Relaxed structures from a DFT study of interstitial H near the interface of pseudomorphic Al0.25Ga0.75N on GaN(0001)

They can include metastable forms and reference structures, such as a clean host or a free molecule. Learned potentials proposed many of the starting structures, and made any amorphous part.

A periodic cell (Al20Ga140HN160, charge -1), relaxed in r2SCAN:
321
Lattice="12.7344 0 0 0 11.0283 0 0 0 25.7721" pbc="T T T"
N 0.004 1.841 0.708
N 3.186 1.841 0.666
N 6.369 1.841 0.708
N 9.553 1.837 0.662
N 1.594 4.595 0.708
N 4.779 4.595 0.707
N 7.959 4.595 0.706
N 11.148 4.595 0.706
N 0.004 7.355 0.662
N 3.186 7.358 0.708
N 6.368 7.355 0.662
N 9.553 7.356 0.705
N 1.597 10.112 0.709
N 4.775 10.112 0.709
N 7.963 10.11 0.705
N 11.144 10.11 0.705
Ga 1.599 0.925 1.343
Ga 4.773 0.925 1.343
Ga 7.965 0.922 1.338
Ga 11.142 0.922 1.338
Ga 0.004 3.677 1.349
Ga 3.186 3.673 1.343
Ga 6.368 3.677 1.349
Ga 9.553 3.671 1.334
Ga 1.591 6.437 1.337
Ga 4.781 6.437 1.337
Ga 7.956 6.438 1.334
Ga 11.151 6.438 1.334
Ga 0.003 9.188 1.337
Ga 6.369 9.188 1.337
Ga 9.553 9.193 1.347
Ga 3.186 9.193 1.352
N 1.596 0.925 3.294
N 4.776 0.925 3.294
N 7.958 0.918 3.287
N 11.148 0.918 3.287
N 0.005 3.676 3.294
N 3.186 3.678 3.295
N 6.367 3.676 3.294
N 9.553 3.672 3.282
N 1.596 6.433 3.286
N 4.776 6.433 3.286
N 7.957 6.437 3.281
N 11.149 6.437 3.281
N 0.004 9.195 3.285
N 3.186 9.194 3.299
N 6.368 9.195 3.285
N 9.553 9.194 3.291
Ga 0.001 1.841 3.941
Ga 3.186 1.843 3.943
Ga 6.372 1.841 3.941
Ga 9.553 1.831 3.926
Ga 1.593 4.597 3.941
Ga 4.78 4.597 3.941
Ga 7.962 4.596 3.925
Ga 11.145 4.596 3.925
Ga 0.008 7.357 3.924
Ga 3.186 7.353 3.935
Ga 6.364 7.357 3.924
Ga 9.553 7.354 3.924
Ga 1.593 10.114 3.937
Ga 4.779 10.114 3.937
Ga 7.962 10.108 3.938
Ga 11.144 10.108 3.938
N 3.186 1.845 5.892
N 6.374 1.844 5.892
N 9.553 1.816 5.864
N 12.732 1.844 5.892
N 1.59 4.596 5.892
N 4.783 4.596 5.892
N 7.963 4.596 5.866
N 11.144 4.596 5.866
N 0.02 7.364 5.862
N 3.186 7.358 5.885
N 6.353 7.364 5.862
N 9.553 7.35 5.864
N 1.595 10.119 5.887
N 4.777 10.119 5.887
N 7.964 10.101 5.888
N 11.143 10.101 5.888
Ga 1.591 0.929 6.533
Ga 4.781 0.929 6.533
Ga 7.963 0.912 6.53
Ga 11.143 0.912 6.53
Ga 3.186 3.684 6.536
Ga 9.553 3.659 6.5
Ga 1.594 6.437 6.527
Ga 4.777 6.437 6.527
Ga 7.948 6.441 6.498
Ga 11.158 6.441 6.498
Ga 0.005 9.192 6.527
Ga 3.186 9.197 6.529
Ga 6.367 9.192 6.527
Ga 6.386 3.687 6.552
Ga 12.72 3.687 6.552
Ga 9.553 9.171 6.55
N 9.553 3.587 8.411
N 7.887 6.476 8.409
N 11.219 6.476 8.409
N 1.592 0.936 8.485
N 4.779 0.936 8.485
N 7.954 0.893 8.482
N 11.152 0.893 8.482
N 3.186 3.688 8.487
N 6.404 3.697 8.502
N 12.702 3.697 8.502
N 1.609 6.437 8.479
N 4.763 6.437 8.479
N 9.553 9.145 8.502
N 0.017 9.204 8.479
N 3.186 9.201 8.485
N 6.354 9.204 8.479
Ga 9.553 1.811 9.102
Ga 3.186 1.852 9.118
Ga 6.385 1.856 9.119
Ga 12.721 1.856 9.119
Ga 1.575 4.598 9.119
Ga 4.797 4.598 9.119
Ga 0.02 7.363 9.102
Ga 3.186 7.356 9.119
Ga 6.351 7.363 9.102
Ga 1.593 10.126 9.119
Ga 4.779 10.126 9.119
Ga 7.969 10.084 9.119
Ga 11.137 10.084 9.12
Ga 8.071 4.658 9.151
Ga 11.036 4.657 9.151
Ga 9.553 7.226 9.151
H 9.553 5.514 9.777
N 0.01 1.832 11.08
N 3.186 1.839 11.075
N 6.362 1.832 11.08
N 9.553 1.843 11.067
N 1.603 4.598 11.08
N 4.769 4.598 11.08
N 7.922 4.574 11.134
N 11.184 4.574 11.134
N 0.001 7.353 11.066
N 3.186 7.351 11.079
N 6.371 7.353 11.066
N 9.553 7.399 11.134
N 1.593 10.11 11.078
N 4.778 10.11 11.078
N 7.955 10.121 11.081
N 11.151 10.121 11.081
Ga 1.596 0.918 11.712
Ga 4.775 0.918 11.712
Ga 7.962 0.929 11.709
Ga 11.145 0.929 11.709
Ga 0.021 3.668 11.718
Ga 3.186 3.679 11.711
Ga 6.35 3.668 11.718
Ga 9.553 3.687 11.714
Ga 1.588 6.435 11.709
Ga 4.784 6.435 11.709
Ga 7.969 6.431 11.714
Ga 11.137 6.431 11.714
Ga 3.186 9.189 11.699
Ga 6.373 9.187 11.709
Ga 9.553 9.215 11.718
Ga 12.733 9.187 11.709
N 1.627 0.936 13.678
N 4.745 0.936 13.678
N 7.99 0.942 13.678
N 11.116 0.942 13.678
N 3.186 3.641 13.679
N 9.553 3.64 13.686
N 0.014 3.672 13.672
N 6.357 3.672 13.673
N 1.563 6.452 13.677
N 4.809 6.453 13.677
N 7.928 6.455 13.686
N 11.178 6.455 13.686
N 0.002 9.156 13.677
N 3.186 9.191 13.652
N 6.369 9.157 13.677
N 9.553 9.206 13.673
Ga 0.005 1.837 14.293
Al 3.186 1.839 14.276
Ga 6.367 1.837 14.293
Al 9.553 1.841 14.277
Ga 1.597 4.597 14.293
Ga 4.774 4.597 14.293
Ga 7.958 4.595 14.283
Ga 11.148 4.595 14.283
Al 0.002 7.354 14.276
Ga 3.186 7.353 14.285
Al 6.37 7.354 14.277
Ga 9.553 7.359 14.283
Ga 1.595 10.109 14.286
Ga 4.777 10.109 14.286
Ga 7.959 10.116 14.292
Ga 11.147 10.116 14.292
N 3.186 1.84 16.174
N 9.553 1.838 16.176
N 7.929 4.578 16.249
N 11.177 4.579 16.249
N 0.004 7.355 16.175
N 3.186 7.39 16.247
N 6.368 7.355 16.175
N 9.553 7.391 16.249
N 1.626 10.093 16.248
N 4.746 10.093 16.248
N 0.004 1.873 16.254
N 6.369 1.873 16.254
N 1.565 4.581 16.254
N 4.806 4.581 16.254
N 7.99 10.095 16.253
N 11.117 10.095 16.253
Ga 1.601 0.923 16.849
Ga 4.771 0.923 16.849
Al 0.003 3.678 16.843
Al 6.369 3.678 16.843
Ga 9.553 3.672 16.845
Ga 1.589 6.439 16.849
Ga 4.783 6.44 16.849
Ga 7.956 6.438 16.844
Ga 11.15 6.438 16.844
Ga 0.003 9.185 16.849
Al 3.186 9.192 16.843
Ga 6.368 9.185 16.849
Al 9.553 9.193 16.842
Ga 7.967 0.925 16.851
Ga 11.139 0.924 16.851
Ga 3.186 3.671 16.851
N 0.003 3.678 18.738
N 6.369 3.678 18.738
N 3.186 9.192 18.737
N 9.553 9.193 18.737
N 1.628 0.94 18.808
N 4.744 0.939 18.808
N 7.994 0.941 18.81
N 11.112 0.94 18.81
N 3.186 3.639 18.81
N 9.553 3.64 18.806
N 1.562 6.455 18.808
N 4.81 6.455 18.809
N 7.928 6.454 18.806
N 11.178 6.455 18.806
N 0.003 9.154 18.808
N 6.369 9.154 18.808
Ga 0.003 1.847 19.409
Al 3.186 1.839 19.41
Ga 6.369 1.847 19.409
Al 9.553 1.841 19.408
Ga 1.588 4.594 19.409
Ga 4.783 4.594 19.409
Ga 7.956 4.594 19.407
Ga 11.15 4.594 19.407
Al 0.002 7.354 19.408
Ga 3.186 7.361 19.41
Al 6.37 7.354 19.408
Ga 9.553 7.36 19.406
Ga 1.6 10.108 19.41
Ga 4.772 10.108 19.41
Ga 7.967 10.108 19.409
Ga 11.139 10.108 19.409
N 3.186 1.84 21.298
N 9.553 1.84 21.297
N 0.003 7.354 21.297
N 6.37 7.354 21.297
N 0.003 1.878 21.367
N 6.369 1.878 21.367
N 1.561 4.578 21.367
N 4.811 4.578 21.367
N 7.928 4.578 21.366
N 11.178 4.578 21.366
N 3.186 7.393 21.368
N 9.553 7.392 21.366
N 1.628 10.092 21.368
N 4.744 10.092 21.368
N 7.994 10.092 21.367
N 11.112 10.092 21.367
Ga 1.601 0.925 21.972
Ga 4.771 0.925 21.972
Ga 7.968 0.925 21.97
Ga 11.139 0.925 21.97
Al 0.002 3.678 21.971
Ga 3.186 3.67 21.971
Al 6.369 3.678 21.971
Ga 9.553 3.671 21.97
Ga 1.588 6.439 21.971
Ga 4.784 6.439 21.971
Ga 7.955 6.439 21.97
Ga 11.151 6.439 21.97
Ga 0.003 9.185 21.971
Al 3.186 9.192 21.973
Ga 6.369 9.185 21.971
Al 9.553 9.192 21.97
N 1.63 0.942 23.927
N 4.742 0.941 23.927
N 7.996 0.941 23.925
N 11.11 0.941 23.925
N 3.186 3.637 23.926
N 9.553 3.637 23.925
N 0.003 3.678 23.862
N 6.369 3.678 23.862
N 1.56 6.455 23.926
N 4.812 6.455 23.926
N 7.926 6.455 23.925
N 11.18 6.456 23.925
N 0.003 9.152 23.925
N 3.186 9.193 23.864
N 6.369 9.152 23.925
N 9.553 9.192 23.861
Ga 0.003 1.844 24.531
Al 3.186 1.84 24.542
Ga 6.369 1.844 24.531
Al 9.553 1.839 24.539
Ga 1.591 4.594 24.531
Ga 4.781 4.594 24.531
Ga 7.957 4.594 24.53
Ga 11.149 4.595 24.53
Al 0.003 7.354 24.539
Ga 3.186 7.359 24.531
Al 6.369 7.354 24.539
Ga 9.553 7.359 24.529
Ga 1.599 10.11 24.532
Ga 4.774 10.11 24.533
Ga 7.965 10.109 24.529
Ga 11.141 10.109 24.529

A periodic cell (Al20Ga140HN160, charge -1), relaxed in r2SCAN:
321
Lattice="12.7344 0 0 0 11.0283 0 0 0 25.7721" pbc="T T T"
N 3.18 1.838 0.66
N 6.365 1.842 0.705
N 9.547 1.841 0.664
N 12.73 1.842 0.706
N 1.586 4.596 0.704
N 4.774 4.596 0.703
N 7.955 4.596 0.705
N 11.14 4.596 0.705
N 3.18 7.357 0.703
N 6.366 7.355 0.659
N 9.547 7.358 0.706
N 12.729 7.355 0.659
N 1.59 10.11 0.703
N 4.771 10.11 0.703
N 7.958 10.113 0.707
N 11.136 10.113 0.707
Ga 1.591 0.923 1.336
Ga 4.769 0.923 1.336
Ga 7.96 0.926 1.341
Ga 11.134 0.926 1.341
Ga 3.18 3.671 1.332
Ga 6.365 3.678 1.347
Ga 9.547 3.673 1.341
Ga 12.729 3.678 1.347
Ga 1.582 6.439 1.332
Ga 4.777 6.439 1.331
Ga 7.952 6.437 1.335
Ga 11.143 6.437 1.335
Ga 3.18 9.194 1.345
Ga 6.364 9.189 1.334
Ga 9.547 9.193 1.35
Ga 12.73 9.189 1.335
N 1.585 0.918 3.285
N 4.775 0.918 3.285
N 7.957 0.925 3.292
N 11.137 0.925 3.292
N 3.18 3.672 3.28
N 6.366 3.677 3.292
N 9.547 3.678 3.293
N 12.728 3.677 3.292
N 1.584 6.437 3.279
N 4.776 6.437 3.279
N 7.958 6.433 3.284
N 11.137 6.433 3.284
N 3.18 9.194 3.289
N 6.365 9.195 3.283
N 9.547 9.194 3.297
N 12.729 9.195 3.283
Ga 3.18 1.831 3.924
Ga 6.362 1.842 3.939
Ga 9.547 1.843 3.941
Ga 12.733 1.842 3.939
Ga 1.588 4.596 3.923
Ga 4.772 4.596 3.923
Ga 7.954 4.597 3.939
Ga 11.141 4.597 3.939
Ga 3.18 7.354 3.922
Ga 6.37 7.358 3.922
Ga 9.547 7.354 3.933
Ga 12.725 7.357 3.923
Ga 1.589 10.108 3.936
Ga 4.771 10.108 3.936
Ga 7.954 10.115 3.935
Ga 11.14 10.115 3.935
N 0.001 1.844 5.89
N 3.18 1.816 5.862
N 6.36 1.844 5.89
N 9.548 1.845 5.89
N 1.59 4.596 5.864
N 4.771 4.596 5.864
N 7.951 4.596 5.89
N 11.144 4.596 5.89
N 3.18 7.351 5.862
N 6.381 7.364 5.86
N 9.548 7.358 5.883
N 12.714 7.363 5.86
N 1.591 10.101 5.886
N 4.77 10.101 5.886
N 7.957 10.119 5.885
N 11.138 10.119 5.885
Ga 1.591 0.912 6.528
Ga 4.77 0.912 6.529
Ga 7.952 0.929 6.532
Ga 11.142 0.929 6.532
Ga 3.18 3.659 6.497
Ga 9.547 3.684 6.534
Ga 1.576 6.441 6.497
Ga 4.785 6.442 6.496
Ga 7.956 6.437 6.525
Ga 11.139 6.437 6.526
Ga 3.18 9.171 6.548
Ga 6.366 9.192 6.525
Ga 9.547 9.197 6.527
Ga 12.729 9.192 6.525
Ga 0.013 3.687 6.55
Ga 6.347 3.687 6.551
N 3.18 3.587 8.408
N 1.515 6.476 8.408
N 4.847 6.476 8.407
N 1.581 0.893 8.48
N 4.779 0.893 8.48
N 7.954 0.936 8.484
N 11.141 0.935 8.483
N 0.031 3.697 8.5
N 6.329 3.697 8.501
N 9.547 3.687 8.485
N 7.971 6.437 8.477
N 11.124 6.437 8.477
N 3.18 9.146 8.499
N 6.379 9.204 8.477
N 9.547 9.201 8.483
N 12.716 9.204 8.477
Ga 3.18 1.81 9.1
Ga 0.012 1.856 9.117
Ga 6.348 1.856 9.117
Ga 9.547 1.852 9.117
Ga 7.936 4.598 9.117
Ga 11.158 4.598 9.117
Ga 1.698 4.657 9.149
Ga 4.662 4.658 9.15
Ga 3.181 7.226 9.148
Ga 6.382 7.363 9.1
Ga 9.548 7.355 9.117
Ga 12.713 7.363 9.1
Ga 1.596 10.084 9.117
Ga 4.765 10.084 9.118
Ga 7.955 10.126 9.117
Ga 11.14 10.126 9.117
H 3.18 5.514 9.775
N 3.18 1.843 11.065
N 6.372 1.832 11.078
N 9.548 1.839 11.074
N 12.724 1.832 11.078
N 1.55 4.574 11.132
N 4.811 4.574 11.133
N 7.965 4.598 11.078
N 11.13 4.598 11.078
N 3.181 7.399 11.131
N 6.362 7.353 11.064
N 9.548 7.351 11.077
N 12.733 7.353 11.065
N 1.582 10.12 11.079
N 4.778 10.12 11.079
N 7.955 10.11 11.076
N 11.14 10.11 11.076
Ga 1.589 0.929 11.707
Ga 4.772 0.929 11.707
Ga 7.958 0.918 11.71
Ga 11.137 0.918 11.71
Ga 3.18 3.687 11.712
Ga 6.383 3.668 11.716
Ga 9.547 3.679 11.71
Ga 12.712 3.668 11.716
Ga 1.597 6.43 11.712
Ga 4.764 6.43 11.712
Ga 7.95 6.435 11.707
Ga 11.145 6.435 11.707
Ga 0 9.187 11.707
Ga 3.18 9.215 11.716
Ga 6.36 9.187 11.707
Ga 9.547 9.189 11.698
N 1.618 0.942 13.676
N 4.743 0.942 13.676
N 7.988 0.936 13.676
N 11.106 0.936 13.676
N 3.18 3.64 13.684
N 9.547 3.641 13.677
N 6.375 3.672 13.671
N 12.719 3.672 13.67
N 1.555 6.454 13.684
N 4.805 6.455 13.684
N 7.925 6.453 13.675
N 11.17 6.453 13.675
N 3.18 9.206 13.671
N 6.364 9.156 13.675
N 9.547 9.191 13.65
N 12.73 9.157 13.675
Al 3.18 1.841 14.275
Ga 6.366 1.837 14.291
Al 9.547 1.839 14.274
Ga 12.729 1.837 14.291
Ga 1.585 4.595 14.282
Ga 4.775 4.595 14.281
Ga 7.959 4.597 14.291
Ga 11.136 4.597 14.291
Ga 3.18 7.359 14.281
Al 6.363 7.354 14.275
Ga 9.547 7.353 14.283
Al 12.732 7.354 14.274
Ga 1.586 10.116 14.29
Ga 4.774 10.116 14.29
Ga 7.956 10.109 14.284
Ga 11.139 10.109 14.284
N 3.18 1.838 16.174
N 9.547 1.84 16.172
N 1.556 4.579 16.247
N 4.804 4.579 16.247
N 3.18 7.391 16.247
N 6.366 7.355 16.173
N 9.547 7.39 16.245
N 12.729 7.355 16.173
N 7.987 10.093 16.246
N 11.107 10.093 16.246
N 6.365 1.873 16.252
N 12.73 1.873 16.252
N 7.927 4.581 16.252
N 11.168 4.581 16.252
N 1.617 10.095 16.251
N 4.744 10.095 16.251
Ga 1.594 0.925 16.849
Ga 4.766 0.925 16.849
Ga 7.962 0.923 16.847
Ga 11.132 0.923 16.847
Ga 3.18 3.672 16.843
Al 6.364 3.678 16.841
Ga 9.547 3.671 16.849
Al 12.73 3.678 16.841
Ga 1.583 6.438 16.842
Ga 4.777 6.438 16.842
Ga 7.95 6.44 16.847
Ga 11.144 6.44 16.847
Al 3.18 9.193 16.84
Ga 6.365 9.185 16.847
Al 9.547 9.192 16.841
Ga 12.73 9.185 16.847
N 6.364 3.678 18.736
N 12.73 3.678 18.736
N 3.18 9.193 18.735
N 9.547 9.192 18.735
N 1.621 0.941 18.808
N 4.739 0.941 18.808
N 7.989 0.94 18.806
N 11.105 0.94 18.806
N 3.18 3.64 18.804
N 9.547 3.639 18.808
N 1.555 6.455 18.804
N 4.805 6.455 18.804
N 7.923 6.455 18.806
N 11.172 6.455 18.806
N 6.364 9.154 18.806
N 12.73 9.154 18.806
Al 3.18 1.841 19.406
Ga 6.364 1.847 19.407
Al 9.547 1.84 19.407
Ga 12.73 1.847 19.407
Ga 1.583 4.594 19.405
Ga 4.777 4.594 19.405
Ga 7.95 4.594 19.407
Ga 11.145 4.594 19.407
Ga 3.18 7.361 19.404
Al 6.364 7.354 19.406
Ga 9.547 7.361 19.408
Al 12.731 7.354 19.406
Ga 1.594 10.108 19.406
Ga 4.766 10.108 19.406
Ga 7.961 10.108 19.408
Ga 11.133 10.108 19.408
N 3.18 1.841 21.295
N 9.547 1.84 21.296
N 6.364 7.354 21.295
N 12.731 7.354 21.295
N 6.364 1.878 21.365
N 12.73 1.878 21.365
N 1.555 4.578 21.364
N 4.805 4.578 21.364
N 7.923 4.578 21.365
N 11.172 4.579 21.365
N 3.18 7.392 21.364
N 9.547 7.393 21.366
N 1.621 10.092 21.365
N 4.739 10.092 21.365
N 7.989 10.093 21.366
N 11.106 10.092 21.366
Ga 1.595 0.925 21.968
Ga 4.766 0.925 21.968
Ga 7.962 0.925 21.97
Ga 11.132 0.925 21.97
Ga 3.18 3.671 21.968
Al 6.364 3.678 21.969
Ga 9.547 3.671 21.969
Al 12.731 3.678 21.969
Ga 1.582 6.439 21.968
Ga 4.778 6.439 21.968
Ga 7.949 6.439 21.969
Ga 11.146 6.439 21.969
Al 3.18 9.192 21.968
Ga 6.364 9.185 21.969
Al 9.547 9.193 21.971
Ga 12.73 9.185 21.969
N 1.623 0.942 23.923
N 4.737 0.942 23.923
N 7.991 0.942 23.925
N 11.103 0.942 23.925
N 3.18 3.638 23.923
N 9.547 3.638 23.924
N 6.364 3.678 23.86
N 12.73 3.678 23.86
N 1.553 6.456 23.922
N 4.807 6.456 23.922
N 7.921 6.455 23.924
N 11.173 6.456 23.924
N 3.18 9.193 23.859
N 6.364 9.153 23.923
N 9.547 9.193 23.861
N 12.73 9.153 23.923
Al 3.18 1.84 24.537
Ga 6.364 1.845 24.529
Al 9.547 1.841 24.54
Ga 12.73 1.845 24.529
Ga 1.584 4.595 24.528
Ga 4.776 4.595 24.528
Ga 7.952 4.595 24.529
Ga 11.142 4.595 24.529
Ga 3.18 7.359 24.527
Al 6.364 7.355 24.537
Ga 9.547 7.36 24.529
Al 12.73 7.355 24.537
Ga 1.592 10.109 24.527
Ga 4.768 10.109 24.527
Ga 7.96 10.11 24.53
Ga 11.135 10.11 24.53

A periodic cell (Al20Ga140HN160, charge -1), relaxed in r2SCAN:
321
Lattice="12.7344 0 0 0 11.0283 0 0 0 25.7721" pbc="T T T"
N 3.182 1.835 0.659
N 6.367 1.839 0.709
N 9.548 1.837 0.663
N 12.732 1.837 0.704
N 1.588 4.589 0.707
N 4.776 4.591 0.707
N 7.955 4.592 0.711
N 11.141 4.591 0.707
N 6.367 7.348 0.662
N 12.732 7.348 0.66
N 3.183 7.35 0.705
N 9.548 7.35 0.707
N 1.592 10.106 0.704
N 4.774 10.106 0.706
N 7.959 10.107 0.707
N 11.137 10.106 0.706
Ga 1.595 0.92 1.335
Ga 4.768 0.921 1.336
Ga 7.962 0.92 1.34
Ga 11.135 0.921 1.336
Ga 3.184 3.666 1.337
Ga 9.549 3.669 1.342
Ga 12.73 3.672 1.349
Ga 1.585 6.432 1.334
Ga 4.78 6.433 1.337
Ga 7.952 6.434 1.343
Ga 11.145 6.433 1.337
Ga 3.182 9.188 1.345
Ga 6.367 9.18 1.336
Ga 9.547 9.186 1.348
Ga 12.732 9.181 1.333
Ga 6.365 3.675 1.354
N 1.592 0.919 3.283
N 4.773 0.922 3.285
N 7.959 0.919 3.291
N 11.137 0.922 3.285
N 3.186 3.667 3.287
N 6.365 3.676 3.301
N 9.549 3.674 3.294
N 12.728 3.669 3.294
N 1.588 6.427 3.281
N 4.778 6.43 3.286
N 7.955 6.433 3.295
N 11.14 6.43 3.286
N 3.184 9.188 3.288
N 6.369 9.182 3.285
N 9.545 9.184 3.292
N 12.73 9.186 3.28
Ga 0 1.831 3.938
Ga 3.18 1.832 3.941
Ga 6.365 1.837 3.936
Ga 9.549 1.838 3.939
Ga 1.591 4.584 3.923
Ga 4.771 4.595 3.941
Ga 7.958 4.596 3.939
Ga 11.142 4.595 3.941
Ga 3.183 7.347 3.925
Ga 6.363 7.349 3.943
Ga 9.551 7.348 3.94
Ga 12.732 7.348 3.928
Ga 1.589 10.108 3.924
Ga 4.78 10.11 3.92
Ga 7.956 10.107 3.934
Ga 11.136 10.11 3.921
N 0.001 1.825 5.888
N 3.179 1.825 5.89
N 6.367 1.843 5.887
N 9.548 1.843 5.889
N 1.59 4.57 5.862
N 4.769 4.597 5.892
N 7.957 4.598 5.89
N 11.145 4.597 5.892
N -0.001 7.349 5.867
N 3.181 7.348 5.865
N 6.36 7.349 5.893
N 9.554 7.349 5.892
N 1.59 10.103 5.864
N 4.791 10.117 5.859
N 7.957 10.111 5.884
N 11.124 10.116 5.86
Ga 4.776 0.916 6.527
Ga 7.957 0.921 6.529
Ga 11.139 0.916 6.527
Ga 0.001 3.665 6.53
Ga 3.179 3.665 6.53
Ga 6.362 3.682 6.533
Ga 9.552 3.682 6.533
Ga 1.59 6.412 6.499
Ga 7.957 6.436 6.535
Ga 3.195 9.194 6.497
Ga 6.365 9.19 6.527
Ga 9.549 9.19 6.527
Ga 12.719 9.195 6.498
Ga 1.589 0.894 6.551
Ga 4.756 6.439 6.551
Ga 11.157 6.439 6.551
N 1.59 6.342 8.411
N 3.257 9.229 8.409
N 12.658 9.228 8.409
N 1.589 0.868 8.5
N 4.788 0.928 8.479
N 7.957 0.925 8.482
N 11.126 0.928 8.479
N 3.188 3.647 8.482
N 12.726 3.646 8.484
N 6.363 3.688 8.487
N 9.55 3.688 8.485
N 4.738 6.45 8.5
N 7.957 6.44 8.487
N 11.174 6.449 8.5
N 6.38 9.19 8.478
N 9.534 9.19 8.48
Ga 0.007 1.806 9.119
Ga 3.172 1.807 9.117
Ga 6.365 1.848 9.118
Ga 9.549 1.849 9.116
Ga 1.591 4.565 9.104
Ga 4.757 4.611 9.118
Ga 7.958 4.605 9.12
Ga 11.155 4.61 9.118
Ga 9.569 7.349 9.118
Ga 0.104 7.409 9.148
Ga 3.075 7.409 9.15
Ga 6.345 7.35 9.116
Ga 4.793 10.117 9.103
Ga 7.956 10.11 9.119
Ga 11.124 10.117 9.104
Ga 1.589 9.977 9.152
H 1.592 8.268 9.781
N 3.185 1.844 11.076
N 6.367 1.83 11.078
N 9.547 1.833 11.072
N 12.728 1.841 11.081
N 1.592 4.597 11.072
N 4.779 4.589 11.08
N 7.959 4.593 11.08
N 11.13 4.589 11.08
N 3.223 7.324 11.133
N 6.372 7.35 11.074
N 9.542 7.347 11.079
N 12.691 7.326 11.128
N 4.773 10.107 11.071
N 7.954 10.108 11.078
N 11.145 10.107 11.071
N 1.587 10.157 11.135
Ga 1.591 0.941 11.729
Ga 4.768 0.915 11.709
Ga 7.958 0.915 11.71
Ga 11.143 0.915 11.709
Ga 3.183 3.679 11.708
Ga 6.366 3.67 11.7
Ga 9.548 3.668 11.711
Ga 12.731 3.681 11.697
Ga 1.588 6.443 11.713
Ga 4.794 6.422 11.728
Ga 7.955 6.434 11.711
Ga 11.123 6.421 11.728
Ga 0.008 9.181 11.714
Ga 3.171 9.183 11.703
Ga 6.36 9.185 11.709
Ga 9.553 9.187 11.698
N 1.62 0.949 13.697
N 4.742 0.935 13.677
N 7.988 0.933 13.676
N 11.109 0.935 13.676
N 3.183 3.641 13.677
N 9.547 3.635 13.678
N 6.367 3.671 13.654
N 12.73 3.677 13.653
N 1.559 6.447 13.686
N 4.816 6.442 13.696
N 7.926 6.448 13.678
N 11.159 6.442 13.696
N 3.184 9.189 13.662
N 6.365 9.151 13.677
N 9.548 9.187 13.652
N 12.73 9.154 13.686
Al 3.184 1.841 14.28
Ga 6.365 1.834 14.286
Al 9.548 1.833 14.274
Ga 12.73 1.841 14.291
Ga 1.589 4.594 14.287
Ga 4.776 4.59 14.292
Ga 7.957 4.592 14.287
Ga 11.138 4.59 14.293
Ga 3.185 7.348 14.283
Al 6.368 7.349 14.281
Al 12.729 7.348 14.273
Ga 9.545 7.35 14.293
Ga 1.589 10.112 14.283
Ga 4.773 10.106 14.288
Ga 7.957 10.105 14.285
Ga 11.141 10.106 14.287
N 3.185 1.837 16.177
N 9.548 1.835 16.172
N 6.367 1.871 16.248
N 7.926 4.574 16.249
N 12.731 7.349 16.174
N 3.183 7.385 16.249
N 6.368 7.351 16.178
N 1.621 10.09 16.249
N 4.744 10.09 16.25
N 7.988 10.089 16.247
N 11.108 10.089 16.25
N 12.73 1.873 16.252
N 1.559 4.573 16.25
N 4.806 4.573 16.253
N 11.17 4.572 16.253
N 9.547 7.387 16.253
Ga 1.596 0.92 16.845
Ga 4.769 0.92 16.848
Ga 7.963 0.919 16.846
Ga 11.134 0.92 16.848
Ga 3.182 3.667 16.85
Al 6.366 3.672 16.845
Ga 9.548 3.665 16.848
Al 12.732 3.674 16.847
Ga 1.584 6.434 16.844
Ga 4.78 6.434 16.846
Ga 11.146 6.434 16.846
Al 3.181 9.188 16.841
Ga 6.366 9.182 16.849
Al 9.548 9.189 16.845
Ga 12.733 9.181 16.844
Ga 7.951 6.434 16.85
N 6.366 3.673 18.738
N 12.732 3.674 18.74
N 3.182 9.188 18.736
N 9.548 9.188 18.739
N 1.623 0.936 18.806
N 4.741 0.936 18.808
N 7.99 0.935 18.807
N 11.107 0.935 18.808
N 3.182 3.636 18.809
N 9.548 3.634 18.808
N 1.557 6.45 18.806
N 4.807 6.45 18.807
N 7.924 6.449 18.809
N 11.173 6.45 18.807
N 6.366 9.15 18.808
N 12.732 9.149 18.806
Al 3.182 1.835 19.407
Ga 6.366 1.841 19.409
Al 9.549 1.835 19.408
Ga 12.733 1.842 19.408
Ga 1.584 4.59 19.409
Ga 4.78 4.59 19.408
Ga 7.952 4.589 19.41
Ga 11.146 4.59 19.408
Al 6.365 7.349 19.408
Al 12.733 7.35 19.406
Ga 3.182 7.356 19.407
Ga 9.549 7.356 19.408
Ga 1.596 10.103 19.406
Ga 4.768 10.103 19.408
Ga 7.963 10.104 19.41
Ga 11.135 10.103 19.408
N 3.182 1.835 21.297
N 9.549 1.835 21.297
N 6.366 7.35 21.297
N 12.733 7.349 21.296
N 6.366 1.874 21.367
N 12.732 1.873 21.366
N 1.557 4.573 21.367
N 4.807 4.573 21.367
N 7.924 4.573 21.368
N 11.173 4.573 21.367
N 3.182 7.387 21.366
N 9.549 7.388 21.367
N 1.623 10.087 21.365
N 4.741 10.087 21.366
N 7.99 10.088 21.368
N 11.107 10.087 21.367
Ga 1.596 0.92 21.969
Ga 4.767 0.92 21.97
Ga 7.964 0.92 21.972
Ga 11.134 0.92 21.97
Ga 3.182 3.666 21.97
Al 6.365 3.673 21.972
Ga 9.549 3.666 21.971
Al 12.732 3.674 21.971
Ga 1.584 6.434 21.97
Ga 4.78 6.434 21.97
Ga 7.951 6.434 21.971
Ga 11.147 6.434 21.97
Al 3.182 9.187 21.97
Ga 6.365 9.18 21.971
Al 9.549 9.187 21.971
Ga 12.732 9.18 21.969
N 1.625 0.937 23.923
N 4.739 0.937 23.925
N 7.992 0.937 23.926
N 11.105 0.937 23.925
N 3.182 3.633 23.924
N 9.548 3.633 23.926
N 6.366 3.674 23.863
N 12.732 3.674 23.861
N 1.555 6.45 23.925
N 7.922 6.45 23.925
N 4.809 6.45 23.925
N 11.175 6.45 23.925
N 6.366 9.147 23.925
N 12.732 9.147 23.924
N 3.182 9.187 23.861
N 9.548 9.187 23.862
Al 3.182 1.835 24.537
Ga 6.366 1.841 24.532
Al 9.549 1.836 24.54
Ga 12.733 1.84 24.529
Ga 1.586 4.589 24.53
Ga 4.778 4.59 24.531
Ga 7.953 4.59 24.534
Ga 11.144 4.59 24.531
Al 6.366 7.349 24.539
Al 12.732 7.349 24.538
Ga 3.182 7.353 24.529
Ga 9.549 7.353 24.531
Ga 1.594 10.104 24.528
Ga 4.77 10.104 24.53
Ga 7.961 10.105 24.531
Ga 11.136 10.104 24.53
